Relaxed structures from a DFT study of the reaction Ir(EtCp)(cod)* → Ir(cyclo[CCH2CH2CHCHCH2CH2CH])(EtCp)* + H* on Ir(111) precovered with 3.7 NH per nm²

They can include metastable forms and reference structures, such as a clean host or a free molecule. Learned potentials proposed many of the starting structures, and made any amorphous part.

A slab (H6Ir150N6), relaxed in rev-vdW-DF2 with the first 100 atoms held:
162
Lattice="13.643 0 0 -6.8215 11.8152 0 0 0 30" pbc="T T F"
Ir 1.364 0.788 6
Ir 4.093 0.788 6
Ir 6.821 0.788 6
Ir 9.55 0.788 6
Ir 12.279 0.788 6
Ir 0 3.151 6
Ir 2.729 3.151 6
Ir 5.457 3.151 6
Ir 8.186 3.151 6
Ir 10.914 3.151 6
Ir -1.364 5.514 6
Ir 1.364 5.514 6
Ir 4.093 5.514 6
Ir 6.822 5.514 6
Ir 9.55 5.514 6
Ir -2.729 7.877 6
Ir 0 7.877 6
Ir 2.729 7.877 6
Ir 5.457 7.877 6
Ir 8.186 7.877 6
Ir -4.093 10.24 6
Ir -1.364 10.24 6
Ir 1.364 10.24 6
Ir 4.093 10.24 6
Ir 6.822 10.24 6
Ir 0 0 8.228
Ir 2.729 0 8.228
Ir 5.457 0 8.228
Ir 8.186 0 8.228
Ir 10.914 0 8.228
Ir -1.364 2.363 8.228
Ir 1.364 2.363 8.228
Ir 4.093 2.363 8.228
Ir 6.822 2.363 8.228
Ir 9.55 2.363 8.228
Ir -2.729 4.726 8.228
Ir 0 4.726 8.228
Ir 2.729 4.726 8.228
Ir 5.457 4.726 8.228
Ir 8.186 4.726 8.228
Ir -4.093 7.089 8.228
Ir -1.364 7.089 8.228
Ir 1.364 7.089 8.228
Ir 4.093 7.089 8.228
Ir 6.821 7.089 8.228
Ir -5.457 9.452 8.228
Ir -2.729 9.452 8.228
Ir 0 9.452 8.228
Ir 2.729 9.452 8.228
Ir 5.457 9.452 8.228
Ir 0 1.575 10.456
Ir 2.729 1.575 10.456
Ir 5.457 1.575 10.456
Ir 8.186 1.575 10.456
Ir 10.914 1.575 10.456
Ir -1.364 3.938 10.456
Ir 1.364 3.938 10.456
Ir 4.093 3.938 10.456
Ir 6.822 3.938 10.456
Ir 9.55 3.938 10.456
Ir -2.729 6.301 10.456
Ir 0 6.301 10.456
Ir 2.729 6.301 10.456
Ir 5.457 6.301 10.456
Ir 8.186 6.301 10.456
Ir -4.093 8.665 10.456
Ir -1.364 8.665 10.456
Ir 1.364 8.665 10.456
Ir 4.093 8.665 10.456
Ir 6.821 8.665 10.456
Ir -5.457 11.027 10.456
Ir -2.729 11.027 10.456
Ir 0 11.027 10.456
Ir 2.729 11.027 10.456
Ir 5.457 11.027 10.456
Ir 1.364 0.788 12.684
Ir 4.093 0.788 12.684
Ir 6.821 0.788 12.684
Ir 9.55 0.788 12.684
Ir 12.279 0.788 12.684
Ir 0 3.151 12.684
Ir 2.729 3.151 12.684
Ir 5.457 3.151 12.684
Ir 8.186 3.151 12.684
Ir 10.914 3.151 12.684
Ir -1.364 5.514 12.684
Ir 1.364 5.514 12.684
Ir 4.093 5.514 12.684
Ir 6.822 5.514 12.684
Ir 9.55 5.514 12.684
Ir -2.729 7.877 12.684
Ir 0 7.877 12.684
Ir 2.729 7.877 12.684
Ir 5.457 7.877 12.684
Ir 8.186 7.877 12.684
Ir -4.093 10.24 12.684
Ir -1.364 10.24 12.684
Ir 1.364 10.24 12.684
Ir 4.093 10.24 12.684
Ir 6.822 10.24 12.684
Ir 0.001 0.009 14.901
Ir -1.359 2.37 14.909
Ir 1.363 2.361 14.869
Ir 4.089 2.355 14.911
Ir 6.822 2.357 14.898
Ir 9.552 2.354 14.901
Ir -2.727 4.726 14.888
Ir 0.001 4.726 14.906
Ir 2.725 4.716 14.898
Ir 5.458 4.729 14.89
Ir 8.188 4.728 14.896
Ir -4.077 7.093 14.906
Ir -1.362 7.099 14.908
Ir 1.361 7.096 14.913
Ir 4.084 7.096 14.903
Ir 6.826 7.096 14.895
Ir -5.451 9.447 14.905
Ir -2.728 9.454 14.868
Ir 0.003 9.463 14.923
Ir 2.725 9.454 14.868
Ir 5.452 9.45 14.904
Ir -4.102 11.811 14.923
Ir -1.375 11.811 14.905
Ir 1.372 11.814 14.905
Ir 4.1 11.803 14.911
Ir 10.913 1.573 17.067
Ir 9.495 3.911 17.078
Ir 4.141 3.958 17.064
Ir 6.824 3.998 17.081
Ir 2.72 6.257 17.072
Ir 5.455 6.311 17.075
Ir 8.193 6.309 17.067
Ir -4.088 8.611 17.147
Ir 1.312 8.643 17.149
Ir -5.466 11.018 17.148
Ir 0.006 11.045 17.149
Ir 2.782 1.544 17.158
Ir -0.036 1.609 17.152
Ir 5.432 1.616 17.178
Ir 8.221 1.6 17.169
Ir -1.403 3.915 17.16
Ir 1.401 3.96 17.158
Ir -2.78 6.269 17.169
Ir 0.024 6.304 17.171
Ir 4.098 8.606 17.163
Ir 6.807 8.625 17.163
Ir -1.327 8.684 17.159
Ir -2.773 11.043 17.154
Ir 2.765 11.041 17.15
Ir 5.457 11.057 17.162
N 6.825 0.818 18.4
N 1.391 2.356 18.369
N -1.38 5.505 18.398
N -2.73 9.444 18.384
N 2.715 9.43 18.368
N 6.812 10.226 18.405
H 6.837 0.83 19.424
H 1.397 2.36 19.394
H -1.377 5.497 19.422
H -2.73 9.438 19.409
H 2.711 9.422 19.393
H 6.807 10.218 19.429
